Relaxed structures from a DFT study of Hf(OiPr)4 adsorbed on TiN(111), with a full layer of O in the places of the next N, and H on one O in three

They can include metastable forms and reference structures, such as a clean host or a free molecule. Learned potentials proposed many of the starting structures, and made any amorphous part.

A slab (C12H35HfN63O46Ti84), relaxed in r2SCAN+rVV10 with the first 84 atoms held:
241
Lattice="13.6884 0 0 -6.8442 11.8545 0 0 0 34" pbc="T T F"
O 4.563 0 5
O 1.629 0.565 5
O 12.385 1.129 5
O 9.452 1.694 5
O 6.518 2.258 5
O 3.585 2.822 5
O 0.652 3.387 5
O -2.281 3.951 5
O 8.474 4.516 5
O 5.541 5.08 5
O 2.607 5.645 5
O -0.326 6.21 5
O -3.259 6.774 5
O 7.496 7.338 5
O 4.563 7.903 5
O 1.63 8.467 5
O -1.304 9.032 5
O -4.237 9.597 5
O 6.518 10.161 5
O 3.585 10.726 5
O 0.652 11.29 5
Ti 9.126 0 5.95
Ti 6.192 0.565 5.95
Ti 3.259 1.129 5.95
Ti 0.326 1.694 5.95
Ti 11.081 2.258 5.95
Ti 8.148 2.822 5.95
Ti 5.215 3.387 5.95
Ti 2.281 3.951 5.95
Ti -0.652 4.516 5.95
Ti 10.103 5.08 5.95
Ti 7.17 5.645 5.95
Ti 4.237 6.21 5.95
Ti 1.304 6.774 5.95
Ti -1.63 7.338 5.95
Ti -4.563 7.903 5.95
Ti 6.192 8.467 5.95
Ti 3.259 9.032 5.95
Ti 0.326 9.597 5.95
Ti -2.607 10.161 5.95
Ti -5.541 10.726 5.95
Ti 5.215 11.29 5.95
N 0 0 7.17
N 10.755 0.565 7.17
N 7.822 1.129 7.17
N 4.889 1.694 7.17
N 1.956 2.258 7.17
N -0.978 2.822 7.17
N 9.777 3.387 7.17
N 6.844 3.951 7.17
N 3.911 4.516 7.17
N 0.978 5.08 7.17
N -1.956 5.645 7.17
N 8.8 6.21 7.17
N 5.867 6.774 7.17
N 2.933 7.338 7.17
N 0 7.903 7.17
N -2.933 8.467 7.17
N 7.822 9.032 7.17
N 4.889 9.597 7.17
N 1.956 10.161 7.17
N -0.978 10.726 7.17
N -3.911 11.29 7.17
Ti 4.563 0 8.389
Ti 1.629 0.565 8.389
Ti 12.385 1.129 8.389
Ti 9.452 1.694 8.389
Ti 6.518 2.258 8.389
Ti 3.585 2.822 8.389
Ti 0.652 3.387 8.389
Ti -2.281 3.951 8.389
Ti 8.474 4.516 8.389
Ti 5.541 5.08 8.389
Ti 2.607 5.645 8.389
Ti -0.326 6.21 8.389
Ti -3.259 6.774 8.389
Ti 7.496 7.338 8.389
Ti 4.563 7.903 8.389
Ti 1.63 8.467 8.389
Ti -1.304 9.032 8.389
Ti -4.237 9.597 8.389
Ti 6.518 10.161 8.389
Ti 3.585 10.726 8.389
Ti 0.652 11.29 8.389
N 9.124 0.003 9.614
N 6.198 0.563 9.614
N 3.261 1.127 9.614
N 0.325 1.695 9.613
N 11.088 2.256 9.61
N 8.151 2.818 9.614
N 5.215 3.387 9.614
N 2.287 3.953 9.614
N -0.649 4.512 9.61
N 10.102 5.081 9.611
N 7.177 5.645 9.613
N 4.238 6.204 9.613
N 1.305 6.777 9.61
N -1.623 7.339 9.611
N 9.126 7.9 9.61
N 6.192 8.469 9.614
N 3.266 9.033 9.614
N 0.328 9.593 9.612
N -2.608 10.161 9.614
N -5.533 10.726 9.613
N 5.217 11.286 9.614
Ti 10.757 0.562 10.836
Ti 4.896 1.69 10.836
Ti 1.963 2.253 10.833
Ti 9.788 3.382 10.835
Ti 6.845 3.948 10.834
Ti 0.98 5.083 10.834
Ti -1.951 5.643 10.819
Ti 5.871 6.768 10.834
Ti 2.94 7.336 10.834
Ti -2.93 8.461 10.834
Ti 7.827 9.033 10.836
Ti 1.96 10.159 10.835
Ti -0.972 10.727 10.835
Ti -3.901 11.291 10.85
Ti -6.836 11.851 10.834
Ti 7.823 1.129 10.851
Ti -0.974 2.826 10.855
Ti 3.916 4.511 10.851
Ti 8.81 6.207 10.854
Ti 0.002 7.898 10.855
Ti 4.894 9.596 10.851
N 1.638 0.559 12.072
N 12.39 1.14 12.067
N 9.448 1.69 12.07
N 6.534 2.247 12.073
N 3.591 2.835 12.072
N 0.65 3.379 12.058
N -2.273 3.943 12.058
N 8.475 4.522 12.059
N 5.539 5.075 12.071
N 2.618 5.636 12.067
N -0.32 6.215 12.057
N -3.264 6.77 12.057
N 7.51 7.328 12.065
N 4.57 7.913 12.067
N 1.621 8.461 12.066
N -1.29 9.027 12.06
N -4.231 9.603 12.069
N 6.51 10.156 12.067
N 3.598 10.714 12.068
N 0.657 11.294 12.074
N -2.291 11.847 12.072
Ti 5.284 3.333 13.25
Ti -0.634 4.56 13.215
Ti 10.142 5.04 13.216
Ti 4.256 6.282 13.245
Ti -1.679 7.325 13.216
Ti 6.258 8.415 13.247
Ti -2.549 10.093 13.249
Ti -5.612 10.698 13.247
Ti 2.344 11.803 13.245
Ti 6.115 0.532 13.254
Ti 3.275 1.211 13.251
Ti 0.369 1.654 13.267
Ti 11.026 2.235 13.271
Ti 8.181 2.9 13.254
Ti 2.197 3.935 13.254
Ti 7.113 5.627 13.269
Ti 1.361 6.731 13.259
Ti -4.549 7.964 13.264
Ti 3.186 9.004 13.252
Ti 0.347 9.655 13.27
Ti 5.234 11.367 13.251
O 10.761 0.562 14.268
O 4.895 1.691 14.272
O 1.958 2.259 14.272
O -0.975 2.828 14.325
O 9.795 3.392 14.273
O 6.857 3.95 14.273
O 0.972 5.085 14.268
O 8.811 6.206 14.322
O 5.871 6.77 14.268
O 2.941 7.332 14.265
O 0.01 7.885 14.329
O -2.925 8.451 14.274
O 7.831 9.029 14.268
O 1.964 10.159 14.271
O -0.974 10.716 14.273
O -6.833 11.85 14.268
O 7.828 1.127 14.385
O 3.913 4.512 14.383
O -1.955 5.64 14.43
O 4.895 9.593 14.383
O -3.905 11.286 14.382
H 7.838 1.123 15.347
H -1.001 3.17 15.321
H 3.91 4.517 15.346
H 9.098 6.104 15.314
H -0.233 7.676 15.306
H 4.898 9.589 15.346
H -3.913 11.283 15.345
H -1.383 9.333 16.235
H -0.002 1.332 16.421
H 7.042 6.321 16.447
H 1.581 3.328 16.467
O -1.056 3.864 16.548
H 7.907 3.928 16.578
Hf -1.956 5.678 16.63
O 9.737 5.88 16.588
O -0.906 7.38 16.588
H 1.024 9.181 16.754
C -1.06 8.723 17.086
H 7.892 7.593 17.334
H 12.185 1.404 17.354
C -0.445 1.674 17.358
C 1.172 3.613 17.439
C 7.563 6.553 17.379
C -0.278 3.172 17.538
C 8.354 4.16 17.548
H 1.252 4.698 17.549
C 8.745 5.626 17.597
C 0.291 9.22 17.562
H 9.232 3.525 17.69
H -3.073 8.379 17.793
H 0.214 10.256 17.899
H 0.044 1.144 18.178
H 1.768 3.14 18.224
H 6.852 6.448 18.201
C -2.127 8.786 18.16
H 7.628 3.93 18.332
H 0.651 8.608 18.393
H -0.682 3.466 18.512
H -2.295 9.826 18.45
O -1.991 5.557 18.553
H 9.212 5.852 18.563
H -1.825 8.227 19.047
C -1.98 5.619 19.953
H -0.114 6.706 19.99
H 10.056 4.24 20.16
H 0.061 4.957 20.179
H 11.651 3.484 20.284
H -2.581 6.49 20.258
C -0.555 5.819 20.448
C 11.068 4.371 20.544
H -0.532 5.938 21.533
H 11.02 4.443 21.633

A slab (C12H35HfN63O46Ti84), relaxed in r2SCAN+rVV10 with the first 84 atoms held:
241
Lattice="13.6884 0 0 -6.8442 11.8545 0 0 0 34" pbc="T T F"
O 4.563 0 5
O 1.629 0.565 5
O 12.385 1.129 5
O 9.452 1.694 5
O 6.518 2.258 5
O 3.585 2.822 5
O 0.652 3.387 5
O -2.281 3.951 5
O 8.474 4.516 5
O 5.541 5.08 5
O 2.607 5.645 5
O -0.326 6.21 5
O -3.259 6.774 5
O 7.496 7.338 5
O 4.563 7.903 5
O 1.63 8.467 5
O -1.304 9.032 5
O -4.237 9.597 5
O 6.518 10.161 5
O 3.585 10.726 5
O 0.652 11.29 5
Ti 9.126 0 5.95
Ti 6.192 0.565 5.95
Ti 3.259 1.129 5.95
Ti 0.326 1.694 5.95
Ti 11.081 2.258 5.95
Ti 8.148 2.822 5.95
Ti 5.215 3.387 5.95
Ti 2.281 3.951 5.95
Ti -0.652 4.516 5.95
Ti 10.103 5.08 5.95
Ti 7.17 5.645 5.95
Ti 4.237 6.21 5.95
Ti 1.304 6.774 5.95
Ti -1.63 7.338 5.95
Ti -4.563 7.903 5.95
Ti 6.192 8.467 5.95
Ti 3.259 9.032 5.95
Ti 0.326 9.597 5.95
Ti -2.607 10.161 5.95
Ti -5.541 10.726 5.95
Ti 5.215 11.29 5.95
N 0 0 7.17
N 10.755 0.565 7.17
N 7.822 1.129 7.17
N 4.889 1.694 7.17
N 1.956 2.258 7.17
N -0.978 2.822 7.17
N 9.777 3.387 7.17
N 6.844 3.951 7.17
N 3.911 4.516 7.17
N 0.978 5.08 7.17
N -1.956 5.645 7.17
N 8.8 6.21 7.17
N 5.867 6.774 7.17
N 2.933 7.338 7.17
N 0 7.903 7.17
N -2.933 8.467 7.17
N 7.822 9.032 7.17
N 4.889 9.597 7.17
N 1.956 10.161 7.17
N -0.978 10.726 7.17
N -3.911 11.29 7.17
Ti 4.563 0 8.389
Ti 1.629 0.565 8.389
Ti 12.385 1.129 8.389
Ti 9.452 1.694 8.389
Ti 6.518 2.258 8.389
Ti 3.585 2.822 8.389
Ti 0.652 3.387 8.389
Ti -2.281 3.951 8.389
Ti 8.474 4.516 8.389
Ti 5.541 5.08 8.389
Ti 2.607 5.645 8.389
Ti -0.326 6.21 8.389
Ti -3.259 6.774 8.389
Ti 7.496 7.338 8.389
Ti 4.563 7.903 8.389
Ti 1.63 8.467 8.389
Ti -1.304 9.032 8.389
Ti -4.237 9.597 8.389
Ti 6.518 10.161 8.389
Ti 3.585 10.726 8.389
Ti 0.652 11.29 8.389
N 9.125 0 9.614
N 6.2 0.565 9.614
N 3.261 1.125 9.614
N 0.324 1.696 9.614
N 11.087 2.256 9.614
N 8.15 2.82 9.614
N 5.214 3.388 9.613
N 2.288 3.949 9.61
N -0.649 4.512 9.614
N 10.104 5.081 9.614
N 7.176 5.646 9.614
N 4.239 6.205 9.61
N 1.302 6.774 9.611
N -1.623 7.338 9.613
N 9.127 7.897 9.613
N 6.193 8.47 9.61
N 3.266 9.033 9.611
N 0.326 9.593 9.61
N -2.608 10.162 9.614
N -5.534 10.726 9.614
N 5.217 11.286 9.613
Ti 10.761 0.566 10.836
Ti 7.832 1.129 10.85
Ti 4.896 1.691 10.834
Ti 1.957 2.256 10.836
Ti 9.784 3.383 10.836
Ti 6.851 3.947 10.833
Ti 0.988 5.076 10.835
Ti -1.956 5.642 10.833
Ti 5.869 6.776 10.834
Ti 2.937 7.337 10.819
Ti -2.929 8.462 10.833
Ti 7.829 9.029 10.835
Ti 1.959 10.155 10.834
Ti -0.973 10.727 10.835
Ti -6.84 11.853 10.835
Ti -0.977 2.822 10.852
Ti 3.914 4.52 10.855
Ti 8.805 6.204 10.851
Ti 0.01 7.901 10.854
Ti 4.891 9.591 10.855
Ti -3.905 11.29 10.852
N 1.643 0.553 12.068
N 12.39 1.133 12.075
N 9.442 1.686 12.072
N 6.526 2.253 12.072
N 3.591 2.834 12.067
N 0.648 3.383 12.071
N -2.266 3.94 12.073
N 8.479 4.528 12.072
N 5.538 5.072 12.058
N 2.615 5.637 12.057
N -0.325 6.215 12.059
N -3.261 6.769 12.071
N 7.507 7.329 12.067
N 4.569 7.909 12.057
N 1.625 8.464 12.057
N -1.29 9.021 12.065
N -4.23 9.607 12.067
N 6.51 10.154 12.066
N 3.598 10.72 12.061
N 0.658 11.297 12.069
N -2.29 11.85 12.067
Ti 6.12 0.537 13.247
Ti 0.389 1.642 13.246
Ti 8.164 2.904 13.25
Ti 10.172 5.026 13.249
Ti 4.255 6.254 13.216
Ti 1.342 6.733 13.216
Ti -4.544 7.975 13.245
Ti 3.21 9.018 13.217
Ti -2.542 10.109 13.246
Ti 2.34 11.787 13.25
Ti 3.278 1.206 13.251
Ti 11.003 2.225 13.254
Ti 5.257 3.348 13.269
Ti 2.227 3.929 13.271
Ti -0.618 4.594 13.255
Ti 7.085 5.629 13.255
Ti -1.688 7.32 13.269
Ti 6.25 8.424 13.259
Ti 0.339 9.658 13.262
Ti -5.614 10.697 13.252
Ti 5.235 11.348 13.27
O 10.759 0.555 14.274
O 4.899 1.689 14.269
O 1.961 2.256 14.269
O 9.783 3.384 14.272
O 6.847 3.952 14.27
O 3.913 4.523 14.323
O 0.995 5.086 14.273
O -1.943 5.643 14.272
O 5.86 6.778 14.27
O 0.01 7.9 14.318
O -2.928 8.464 14.269
O 7.83 9.026 14.266
O 4.898 9.577 14.328
O 1.963 10.145 14.274
O -0.969 10.723 14.267
O -6.835 11.853 14.272
O 7.828 1.125 14.382
O -0.972 2.82 14.385
O 8.802 6.205 14.383
O 2.932 7.334 14.433
O -3.905 11.286 14.384
H 7.82 1.124 15.344
H -0.963 2.818 15.347
H 3.861 4.87 15.323
H 8.798 6.208 15.346
H 0.301 7.821 15.313
H 4.661 9.359 15.305
H -3.902 11.283 15.346
H 3.556 11.023 16.271
H 4.496 2.893 16.429
H -1.711 8.307 16.438
H 6.319 4.704 16.503
O 3.763 5.533 16.545
H -1.043 5.842 16.601
Hf 2.92 7.377 16.631
O 0.934 7.643 16.589
O 4.004 9.057 16.594
H 5.975 10.819 16.725
C 3.89 10.398 17.108
H 3.006 3.148 17.35
H -0.762 9.513 17.316
C 4.089 3.287 17.364
C -1.176 8.504 17.37
C 4.435 4.753 17.549
C 5.928 5.02 17.473
C -0.584 6.055 17.57
H 6.132 6.086 17.601
C -0.075 7.485 17.602
C 5.263 10.864 17.552
H 0.24 5.354 17.726
H 12.06 0.044 17.901
H 1.893 10.083 17.872
H 4.503 2.7 18.187
H -1.895 8.467 18.191
C 2.856 10.473 18.213
H 6.453 4.469 18.259
H -1.329 5.896 18.354
H 5.631 10.237 18.368
H 4.053 5.095 18.515
H 2.714 11.513 18.514
O 2.879 7.249 18.554
H 0.411 7.684 18.564
H 3.176 9.904 19.087
C 2.88 7.293 19.956
H 4.802 8.274 20.021
H 1.151 6.006 20.131
H 4.879 6.517 20.195
H 2.699 5.16 20.262
H 2.325 8.192 20.265
C 2.165 6.076 20.526
C 4.309 7.408 20.466
H 2.109 6.139 21.615
H 4.327 7.515 21.552

A slab (C12H35HfN63O46Ti84), relaxed in r2SCAN+rVV10 with the first 84 atoms held:
241
Lattice="13.6884 0 0 -6.8442 11.8545 0 0 0 34" pbc="T T F"
O 4.563 0 5
O 1.629 0.565 5
O 12.385 1.129 5
O 9.452 1.694 5
O 6.518 2.258 5
O 3.585 2.822 5
O 0.652 3.387 5
O -2.281 3.951 5
O 8.474 4.516 5
O 5.541 5.08 5
O 2.607 5.645 5
O -0.326 6.21 5
O -3.259 6.774 5
O 7.496 7.338 5
O 4.563 7.903 5
O 1.63 8.467 5
O -1.304 9.032 5
O -4.237 9.597 5
O 6.518 10.161 5
O 3.585 10.726 5
O 0.652 11.29 5
Ti 9.126 0 5.95
Ti 6.192 0.565 5.95
Ti 3.259 1.129 5.95
Ti 0.326 1.694 5.95
Ti 11.081 2.258 5.95
Ti 8.148 2.822 5.95
Ti 5.215 3.387 5.95
Ti 2.281 3.951 5.95
Ti -0.652 4.516 5.95
Ti 10.103 5.08 5.95
Ti 7.17 5.645 5.95
Ti 4.237 6.21 5.95
Ti 1.304 6.774 5.95
Ti -1.63 7.338 5.95
Ti -4.563 7.903 5.95
Ti 6.192 8.467 5.95
Ti 3.259 9.032 5.95
Ti 0.326 9.597 5.95
Ti -2.607 10.161 5.95
Ti -5.541 10.726 5.95
Ti 5.215 11.29 5.95
N 0 0 7.17
N 10.755 0.565 7.17
N 7.822 1.129 7.17
N 4.889 1.694 7.17
N 1.956 2.258 7.17
N -0.978 2.822 7.17
N 9.777 3.387 7.17
N 6.844 3.951 7.17
N 3.911 4.516 7.17
N 0.978 5.08 7.17
N -1.956 5.645 7.17
N 8.8 6.21 7.17
N 5.867 6.774 7.17
N 2.933 7.338 7.17
N 0 7.903 7.17
N -2.933 8.467 7.17
N 7.822 9.032 7.17
N 4.889 9.597 7.17
N 1.956 10.161 7.17
N -0.978 10.726 7.17
N -3.911 11.29 7.17
Ti 4.563 0 8.389
Ti 1.629 0.565 8.389
Ti 12.385 1.129 8.389
Ti 9.452 1.694 8.389
Ti 6.518 2.258 8.389
Ti 3.585 2.822 8.389
Ti 0.652 3.387 8.389
Ti -2.281 3.951 8.389
Ti 8.474 4.516 8.389
Ti 5.541 5.08 8.389
Ti 2.607 5.645 8.389
Ti -0.326 6.21 8.389
Ti -3.259 6.774 8.389
Ti 7.496 7.338 8.389
Ti 4.563 7.903 8.389
Ti 1.63 8.467 8.389
Ti -1.304 9.032 8.389
Ti -4.237 9.597 8.389
Ti 6.518 10.161 8.389
Ti 3.585 10.726 8.389
Ti 0.652 11.29 8.389
N 9.124 0.001 9.614
N 6.199 0.566 9.615
N 3.261 1.125 9.615
N 0.324 1.694 9.609
N 11.087 2.259 9.613
N 8.151 2.819 9.615
N 5.214 3.388 9.613
N 2.288 3.951 9.611
N -0.65 4.512 9.61
N 10.103 5.082 9.615
N 7.176 5.644 9.614
N 4.241 6.205 9.61
N 1.303 6.776 9.611
N -1.623 7.34 9.61
N 9.127 7.898 9.613
N 6.191 8.469 9.613
N 3.266 9.031 9.615
N 0.329 9.593 9.612
N -2.606 10.162 9.613
N -5.533 10.725 9.613
N 5.216 11.287 9.614
Ti 10.757 0.567 10.835
Ti 4.897 1.687 10.835
Ti 1.956 2.258 10.833
Ti 9.78 3.383 10.835
Ti 6.846 3.947 10.837
Ti 0.984 5.079 10.819
Ti -1.948 5.646 10.834
Ti 5.874 6.772 10.835
Ti 2.939 7.33 10.835
Ti -2.93 8.464 10.834
Ti 7.826 9.03 10.835
Ti 1.964 10.163 10.835
Ti -0.969 10.724 10.834
Ti -3.901 11.289 10.848
Ti -6.836 11.849 10.833
Ti 7.827 1.128 10.852
Ti -0.969 2.825 10.856
Ti 3.911 4.516 10.857
Ti 8.803 6.205 10.851
Ti 0.006 7.9 10.854
Ti 4.892 9.597 10.85
N 1.642 0.558 12.068
N 12.39 1.139 12.064
N 9.452 1.691 12.075
N 6.527 2.252 12.075
N 3.595 2.828 12.062
N 0.648 3.383 12.055
N -2.274 3.94 12.061
N 8.483 4.527 12.073
N 5.533 5.071 12.067
N 2.615 5.638 12.056
N -0.321 6.214 12.057
N -3.264 6.768 12.068
N 7.51 7.327 12.068
N 4.567 7.911 12.069
N 1.624 8.466 12.06
N -1.29 9.023 12.064
N -4.232 9.608 12.066
N 6.51 10.153 12.065
N 3.598 10.712 12.071
N 0.658 11.295 12.073
N -2.292 11.852 12.07
Ti 6.117 0.54 13.25
Ti 8.172 2.897 13.249
Ti 2.233 3.927 13.217
Ti -0.649 4.561 13.222
Ti 4.252 6.265 13.247
Ti 1.353 6.744 13.218
Ti -4.544 7.978 13.248
Ti 6.257 8.413 13.247
Ti -2.543 10.107 13.243
Ti -5.614 10.697 13.249
Ti 5.234 11.365 13.244
Ti 2.345 11.8 13.247
Ti 3.263 1.217 13.259
Ti 0.371 1.652 13.256
Ti 11.032 2.236 13.281
Ti 5.269 3.345 13.276
Ti 10.184 5.035 13.256
Ti 7.094 5.616 13.253
Ti -1.688 7.318 13.256
Ti 3.181 8.987 13.261
Ti 0.339 9.659 13.27
O 10.765 0.559 14.273
O 4.89 1.689 14.27
O 1.951 2.267 14.27
O -0.958 2.825 14.321
O 9.789 3.389 14.273
O 6.853 3.948 14.274
O 3.902 4.508 14.33
O -1.935 5.646 14.273
O 5.871 6.772 14.269
O 2.935 7.322 14.274
O 0.004 7.896 14.317
O -2.925 8.463 14.268
O 7.829 9.029 14.27
O 1.966 10.154 14.27
O -0.973 10.723 14.271
O -6.834 11.851 14.261
O 7.828 1.125 14.385
O 0.978 5.082 14.44
O 8.807 6.205 14.383
O 4.893 9.593 14.383
O -3.906 11.288 14.381
H 7.828 1.121 15.348
H -0.672 3.063 15.326
H 3.594 4.607 15.306
H 8.81 6.198 15.346
H 0.092 7.611 15.31
H 4.9 9.605 15.345
H -3.899 11.284 15.343
H 12.311 1.016 16.34
H 4.507 6.36 16.329
H -0.187 9.686 16.44
O -0.196 3.483 16.535
H 10.847 3.11 16.624
O 3.002 5.006 16.599
Hf 1.003 5.124 16.634
O 0.28 6.989 16.594
H -2.155 8.088 16.64
H 5.501 4.137 16.727
H 0.202 0.96 17.133
C 4.114 5.74 17.144
C 12.851 1.27 17.255
H 1.336 9.297 17.253
C 0.249 9.276 17.354
C -0.92 2.758 17.546
C 11.337 3.263 17.589
C 5.184 4.753 17.571
C -1.757 7.767 17.607
C -0.242 7.862 17.609
H -2.372 4.33 17.821
H -2.076 6.738 17.787
H 6.06 5.286 17.948
H 2.86 7.308 17.946
H 12.41 0.707 18.08
H -0.037 9.924 18.186
C 3.67 6.65 18.272
H 10.767 2.732 18.356
H 4.803 4.101 18.361
H -2.182 8.404 18.387
H -0.424 2.972 18.497
O 0.848 5.097 18.555
H 4.507 7.274 18.592
H 0.151 7.504 18.567
H 3.326 6.07 19.129
C 0.859 5.141 19.957
H 2.645 3.933 20.081
H -1.107 6.033 20.076
H 1.14 3.02 20.238
H -1.099 4.271 20.24
H 1.372 6.066 20.262
C 1.64 3.955 20.503
C -0.563 5.187 20.498
H 1.719 4.009 21.591
H -0.556 5.288 21.586

A slab (C12H35HfN63O46Ti84), relaxed in r2SCAN+rVV10 with the first 84 atoms held:
241
Lattice="13.6884 0 0 -6.8442 11.8545 0 0 0 34" pbc="T T F"
O 4.563 0 5
O 1.629 0.565 5
O 12.385 1.129 5
O 9.452 1.694 5
O 6.518 2.258 5
O 3.585 2.822 5
O 0.652 3.387 5
O -2.281 3.951 5
O 8.474 4.516 5
O 5.541 5.08 5
O 2.607 5.645 5
O -0.326 6.21 5
O -3.259 6.774 5
O 7.496 7.338 5
O 4.563 7.903 5
O 1.63 8.467 5
O -1.304 9.032 5
O -4.237 9.597 5
O 6.518 10.161 5
O 3.585 10.726 5
O 0.652 11.29 5
Ti 9.126 0 5.95
Ti 6.192 0.565 5.95
Ti 3.259 1.129 5.95
Ti 0.326 1.694 5.95
Ti 11.081 2.258 5.95
Ti 8.148 2.822 5.95
Ti 5.215 3.387 5.95
Ti 2.281 3.951 5.95
Ti -0.652 4.516 5.95
Ti 10.103 5.08 5.95
Ti 7.17 5.645 5.95
Ti 4.237 6.21 5.95
Ti 1.304 6.774 5.95
Ti -1.63 7.338 5.95
Ti -4.563 7.903 5.95
Ti 6.192 8.467 5.95
Ti 3.259 9.032 5.95
Ti 0.326 9.597 5.95
Ti -2.607 10.161 5.95
Ti -5.541 10.726 5.95
Ti 5.215 11.29 5.95
N 0 0 7.17
N 10.755 0.565 7.17
N 7.822 1.129 7.17
N 4.889 1.694 7.17
N 1.956 2.258 7.17
N -0.978 2.822 7.17
N 9.777 3.387 7.17
N 6.844 3.951 7.17
N 3.911 4.516 7.17
N 0.978 5.08 7.17
N -1.956 5.645 7.17
N 8.8 6.21 7.17
N 5.867 6.774 7.17
N 2.933 7.338 7.17
N 0 7.903 7.17
N -2.933 8.467 7.17
N 7.822 9.032 7.17
N 4.889 9.597 7.17
N 1.956 10.161 7.17
N -0.978 10.726 7.17
N -3.911 11.29 7.17
Ti 4.563 0 8.389
Ti 1.629 0.565 8.389
Ti 12.385 1.129 8.389
Ti 9.452 1.694 8.389
Ti 6.518 2.258 8.389
Ti 3.585 2.822 8.389
Ti 0.652 3.387 8.389
Ti -2.281 3.951 8.389
Ti 8.474 4.516 8.389
Ti 5.541 5.08 8.389
Ti 2.607 5.645 8.389
Ti -0.326 6.21 8.389
Ti -3.259 6.774 8.389
Ti 7.496 7.338 8.389
Ti 4.563 7.903 8.389
Ti 1.63 8.467 8.389
Ti -1.304 9.032 8.389
Ti -4.237 9.597 8.389
Ti 6.518 10.161 8.389
Ti 3.585 10.726 8.389
Ti 0.652 11.29 8.389
N 9.124 0.001 9.611
N 6.199 0.564 9.613
N 3.261 1.123 9.613
N 0.327 1.696 9.61
N 11.087 2.259 9.612
N 8.148 2.819 9.61
N 5.214 3.388 9.613
N 2.288 3.952 9.614
N -0.65 4.513 9.613
N 10.103 5.081 9.614
N 7.178 5.646 9.614
N 4.239 6.205 9.613
N 1.301 6.776 9.614
N -1.624 7.337 9.614
N -4.561 7.901 9.614
N 6.192 8.469 9.613
N 3.266 9.03 9.61
N 0.329 9.593 9.614
N -2.607 10.162 9.614
N -5.535 10.726 9.614
N 5.218 11.285 9.61
Ti 0.003 0.001 10.835
Ti 10.761 0.562 10.819
Ti 4.894 1.688 10.835
Ti 1.964 2.254 10.832
Ti 9.781 3.382 10.833
Ti 6.85 3.953 10.834
Ti 0.982 5.078 10.835
Ti -1.95 5.647 10.836
Ti 5.873 6.772 10.835
Ti 2.934 7.335 10.834
Ti -2.927 8.464 10.835
Ti 7.829 9.027 10.835
Ti 1.966 10.157 10.836
Ti -0.978 10.722 10.834
Ti 7.832 1.127 10.853
Ti -0.976 2.818 10.855
Ti 3.917 4.515 10.852
Ti 8.809 6.21 10.852
Ti 0.003 7.905 10.851
Ti 4.893 9.6 10.855
Ti -3.907 11.285 10.85
N 1.641 0.554 12.066
N 12.388 1.134 12.056
N 9.45 1.688 12.056
N 6.532 2.246 12.064
N 3.591 2.832 12.067
N 0.642 3.384 12.064
N -2.268 3.948 12.062
N 8.481 4.524 12.069
N 5.533 5.075 12.066
N 2.62 5.634 12.067
N -0.321 6.212 12.075
N -3.269 6.766 12.073
N 7.504 7.333 12.074
N 4.571 7.913 12.065
N 1.622 8.462 12.067
N -1.288 9.021 12.073
N -4.231 9.609 12.073
N 6.515 10.151 12.062
N 3.595 10.72 12.057
N 0.653 11.296 12.061
N -2.281 11.851 12.073
Ti 3.277 1.202 13.246
Ti 0.377 1.655 13.243
Ti 11.033 2.247 13.221
Ti 5.279 3.334 13.244
Ti 7.099 5.617 13.247
Ti 4.254 6.286 13.247
Ti 1.367 6.722 13.245
Ti 3.201 9.008 13.249
Ti -2.538 10.108 13.248
Ti 5.233 11.338 13.22
Ti 2.319 11.814 13.221
Ti 6.14 0.545 13.277
Ti 8.161 2.88 13.255
Ti 2.207 3.922 13.251
Ti -0.636 4.574 13.282
Ti 10.162 5.011 13.256
Ti -1.708 7.308 13.252
Ti -4.545 7.984 13.252
Ti 6.244 8.424 13.276
Ti 0.359 9.676 13.259
Ti -5.625 10.709 13.256
O 13.683 0.005 14.267
O 7.843 1.129 14.32
O 4.894 1.692 14.269
O 1.961 2.251 14.267
O -0.98 2.813 14.322
O 9.784 3.369 14.272
O 6.853 3.946 14.268
O 0.987 5.078 14.271
O -1.952 5.638 14.271
O 5.873 6.768 14.271
O 2.941 7.338 14.269
O -2.926 8.466 14.272
O 7.827 9.035 14.273
O 4.888 9.6 14.329
O 1.974 10.163 14.267
O -0.965 10.722 14.271
O 10.757 0.56 14.441
O 3.917 4.513 14.382
O 8.805 6.205 14.384
O 0.007 7.9 14.385
O -3.908 11.287 14.385
H 8.194 1.112 15.314
H -1.135 2.504 15.308
H 3.92 4.512 15.344
H 8.806 6.202 15.346
H 0.001 7.894 15.348
H 4.735 9.851 15.314
H -3.901 11.283 15.347
H 6.11 1.365 16.386
H 0.657 2.292 16.398
H 4.978 7.808 16.436
O 12.363 1.828 16.535
H 2.53 8.495 16.481
Hf 10.806 0.554 16.64
O 8.853 1.075 16.552
H 7.567 3.421 16.625
O 4.368 10.457 16.615
H -6.388 11.712 16.685
C -0.029 1.9 17.16
H -0.231 11.705 17.151
C 6.554 0.932 17.285
C 5.131 8.313 17.393
H 6.149 8.707 17.414
C 2.688 8.947 17.463
C 0.443 0.513 17.559
C 7.929 1.516 17.561
C 7.918 3.035 17.586
C 4.122 9.429 17.589
H 1.991 9.781 17.578
H 8.922 3.423 17.77
H 1.452 0.565 17.977
H -0.435 3.849 17.979
H 5.889 1.143 18.126
H 5.029 7.572 18.189
H 2.469 8.202 18.233
H 13.472 0.082 18.316
C -0.092 2.872 18.321
H 7.254 3.402 18.373
H 8.296 1.13 18.517
O 10.743 0.59 18.573
H 4.267 9.887 18.574
H 0.894 2.988 18.776
H -0.785 2.504 19.079
C 10.537 0.556 19.963
H 9.303 2.342 20
H 2.841 11.74 20.162
H 11.02 2.633 20.296
H 5.187 10.871 20.282
H 12.616 0.666 20.537
C 10.194 1.945 20.487
C 4.919 11.853 20.673
H 10.014 1.913 21.563
H 4.727 11.756 21.743
